Relaxed structures: P63/mmc Ti2AlN(0001) on F-43m AlAs(110)

12 cells of Ti2AlN(0001) on 4 of AlAs(110), with [11-20] along [001]; the film is strained by +3.7% and −4.8% in the plane and +0.5% along its normal. The learned potential PET-MAD placed the film on the substrate, for up to three pairs of terminations. DFT then relaxed up to 6 Å on each side of the interface, with the rest of the substrate held and the rest of the film rigid, and the same atoms of each slab alone.

The interface (60 Al, 36 As, 24 N and 48 Ti atoms), relaxed in r2SCAN+rVV10:
168
Lattice="0 5.6672 0 -16.0292 0 0 0 0 43.2" pbc="T T F"
As -14.03 4.08 6.702
As -10.022 4.08 6.702
As -6.015 4.08 6.702
As -2.008 4.08 6.702
Al -12.025 5.238 7.382
Al -8.018 5.238 7.382
Al -4.011 5.238 7.382
Al -0.003 5.238 7.382
Al -14.025 2.849 8.825
Al -10.018 2.849 8.825
Al -6.01 2.849 8.825
Al -2.003 2.849 8.825
As -12.023 1.425 8.938
As -8.015 1.425 8.938
As -4.008 1.425 8.938
As -0.001 1.425 8.938
As -14.025 4.222 10.901
As -10.017 4.222 10.901
As -6.01 4.222 10.901
As -2.003 4.222 10.901
Al -12.02 5.653 10.941
Al -8.013 5.653 10.941
Al -4.006 5.653 10.941
Al 0.002 5.653 10.941
As -12.022 1.417 12.924
As -8.015 1.417 12.924
As -4.007 1.417 12.924
As 0 1.417 12.924
Al -14.026 2.834 12.924
Al -10.018 2.834 12.924
Al -6.011 2.834 12.924
Al -2.004 2.834 12.924
Al -12.022 0 14.927
Al -8.015 0 14.927
Al -4.007 0 14.927
Al 0 0 14.927
As -14.026 4.25 14.927
As -10.018 4.25 14.927
As -6.011 4.25 14.927
As -2.004 4.25 14.927
As -12.022 1.417 16.931
As -8.015 1.417 16.931
As -4.007 1.417 16.931
As 0 1.417 16.931
Al -14.026 2.834 16.931
Al -10.018 2.834 16.931
Al -6.011 2.834 16.931
Al -2.004 2.834 16.931
Al -4.073 5.575 18.838
Al -12.016 0.022 18.946
As -14 4.261 18.931
As -2.01 4.29 18.898
Al -16.001 5.632 18.873
Al -8 0.02 18.968
As -6.053 4.177 18.987
As -10.009 4.256 18.99
Al -2.074 2.718 20.736
As -4.018 1.292 20.788
As 0 1.47 20.756
As -12.093 1.504 20.912
As -7.972 1.445 21.006
Al -10.028 2.833 21.025
Al -14.099 2.939 20.994
Al -5.905 2.831 21.085
Al -8.105 0.055 23.017
Al -12.211 0.232 22.959
Al -3.308 0.616 23.026
Al -0.239 0.727 23.025
As -10.289 4.211 23.069
As -14.272 4.272 23.076
As -5.71 4.258 23.125
As -2.312 3.084 23.154
Ti -1.728 1.478 25.124
Ti -4.381 2.848 25.065
Ti -15.045 2.867 25.128
Ti -12.393 4.315 25.115
Ti -1.722 4.392 25.133
Ti -15.05 0.049 25.195
Ti -9.761 0.079 25.176
Ti -4.468 0.065 25.245
Ti -7.097 1.503 25.227
Ti -9.737 2.851 25.182
Ti -7.087 4.304 25.218
Ti -12.393 1.49 25.294
N -14.168 1.474 26.347
N -3.491 1.479 26.337
N -6.156 2.902 26.347
N -0.815 2.918 26.279
N -14.166 4.293 26.345
N -8.861 4.305 26.336
N -3.489 4.3 26.267
N -11.519 0.057 26.373
N -6.202 0.06 26.359
N -0.799 0.088 26.352
N -8.823 1.459 26.367
N -11.479 2.917 26.353
Ti -13.283 0.047 27.524
Ti -7.941 0.049 27.529
Ti -2.589 0.062 27.497
Ti -15.956 1.503 27.489
Ti -10.592 1.484 27.527
Ti -5.261 1.487 27.514
Ti -13.274 2.907 27.521
Ti -7.939 2.895 27.531
Ti -2.588 2.905 27.477
Ti -15.951 4.308 27.489
Ti -10.595 4.319 27.514
Ti -5.25 4.295 27.505
Al -14.997 0.063 29.752
Al -9.654 0.063 29.752
Al -4.311 0.063 29.752
Al -12.325 1.48 29.752
Al -6.982 1.48 29.752
Al -1.639 1.48 29.752
Al -14.997 2.896 29.752
Al -9.654 2.896 29.752
Al -4.311 2.896 29.752
Al -12.325 4.313 29.752
Al -6.982 4.313 29.752
Al -1.639 4.313 29.752
Ti -13.249 0.064 31.964
Ti -7.905 0.064 31.964
Ti -2.562 0.064 31.964
Ti -15.92 1.481 31.964
Ti -10.577 1.481 31.964
Ti -5.234 1.481 31.964
Ti -13.249 2.898 31.964
Ti -7.905 2.898 31.964
Ti -2.562 2.898 31.964
Ti -15.92 4.315 31.964
Ti -10.577 4.315 31.964
Ti -5.234 4.315 31.964
N -11.478 0.065 33.134
N -6.135 0.065 33.134
N -0.792 0.065 33.134
N -14.15 1.482 33.134
N -8.807 1.482 33.134
N -3.464 1.482 33.134
N -11.478 2.898 33.134
N -6.135 2.898 33.134
N -0.792 2.898 33.134
N -14.15 4.315 33.134
N -8.807 4.315 33.134
N -3.464 4.315 33.134
Ti -15.052 0.065 34.305
Ti -9.709 0.065 34.305
Ti -4.366 0.065 34.305
Ti -12.381 1.481 34.305
Ti -7.038 1.481 34.305
Ti -1.695 1.481 34.305
Ti -15.052 2.898 34.305
Ti -9.709 2.898 34.305
Ti -4.366 2.898 34.305
Ti -12.381 4.315 34.305
Ti -7.038 4.315 34.305
Ti -1.695 4.315 34.305
Al -13.319 0.066 36.541
Al -7.976 0.066 36.541
Al -2.633 0.066 36.541
Al -15.99 1.482 36.541
Al -10.647 1.482 36.541
Al -5.304 1.482 36.541
Al -13.319 2.899 36.541
Al -7.976 2.899 36.541
Al -2.633 2.899 36.541
Al -15.99 4.316 36.541
Al -10.647 4.316 36.541
Al -5.304 4.316 36.541

The strained slab of P63/mmc Ti2AlN(0001) alone (24 Al, 24 N and 48 Ti atoms), relaxed in r2SCAN+rVV10:
96
Lattice="0 5.6672 0 -16.0292 0 0 0 0 25.6" pbc="T T F"
Ti -15.098 0.064 7.125
Ti -9.755 0.064 7.125
Ti -4.412 0.064 7.125
Ti -12.427 1.481 7.125
Ti -7.083 1.481 7.125
Ti -1.74 1.481 7.125
Ti -15.098 2.898 7.125
Ti -9.755 2.898 7.125
Ti -4.412 2.898 7.125
Ti -12.427 4.314 7.125
Ti -7.083 4.314 7.125
Ti -1.74 4.314 7.125
N -11.533 0.064 8.264
N -6.189 0.064 8.264
N -0.846 0.064 8.264
N -14.204 1.481 8.264
N -8.861 1.481 8.264
N -3.518 1.481 8.264
N -11.533 2.898 8.264
N -6.189 2.898 8.264
N -0.846 2.898 8.264
N -14.204 4.314 8.264
N -8.861 4.314 8.264
N -3.518 4.314 8.264
Ti -13.313 0.064 9.434
Ti -7.97 0.064 9.434
Ti -2.627 0.064 9.434
Ti -15.985 1.481 9.434
Ti -10.641 1.481 9.434
Ti -5.298 1.481 9.434
Ti -13.313 2.898 9.434
Ti -7.97 2.898 9.434
Ti -2.627 2.898 9.434
Ti -15.985 4.314 9.434
Ti -10.641 4.314 9.434
Ti -5.298 4.314 9.434
Al -15.038 0.064 11.68
Al -9.695 0.064 11.68
Al -4.352 0.064 11.68
Al -12.366 1.48 11.68
Al -7.023 1.48 11.68
Al -1.68 1.48 11.68
Al -15.038 2.897 11.68
Al -9.695 2.897 11.68
Al -4.352 2.897 11.68
Al -12.366 4.314 11.68
Al -7.023 4.314 11.68
Al -1.68 4.314 11.68
Ti -13.29 0.065 13.892
Ti -7.947 0.065 13.892
Ti -2.604 0.065 13.892
Ti -15.961 1.482 13.892
Ti -10.618 1.482 13.892
Ti -5.275 1.482 13.892
Ti -13.29 2.899 13.892
Ti -7.947 2.899 13.892
Ti -2.604 2.899 13.892
Ti -15.961 4.316 13.892
Ti -10.618 4.316 13.892
Ti -5.275 4.316 13.892
N -11.519 0.066 15.062
N -6.176 0.066 15.062
N -0.833 0.066 15.062
N -14.191 1.482 15.062
N -8.848 1.482 15.062
N -3.505 1.482 15.062
N -11.519 2.899 15.062
N -6.176 2.899 15.062
N -0.833 2.899 15.062
N -14.191 4.316 15.062
N -8.848 4.316 15.062
N -3.505 4.316 15.062
Ti -15.094 0.065 16.233
Ti -9.75 0.065 16.233
Ti -4.407 0.065 16.233
Ti -12.422 1.482 16.233
Ti -7.079 1.482 16.233
Ti -1.736 1.482 16.233
Ti -15.094 2.899 16.233
Ti -9.75 2.899 16.233
Ti -4.407 2.899 16.233
Ti -12.422 4.316 16.233
Ti -7.079 4.316 16.233
Ti -1.736 4.316 16.233
Al -13.36 0.067 18.469
Al -8.017 0.067 18.469
Al -2.674 0.067 18.469
Al -10.688 1.483 18.469
Al -5.345 1.483 18.469
Al -0.002 1.483 18.469
Al -13.36 2.9 18.469
Al -8.017 2.9 18.469
Al -2.674 2.9 18.469
Al -10.688 4.317 18.469
Al -5.345 4.317 18.469
Al -0.002 4.317 18.469
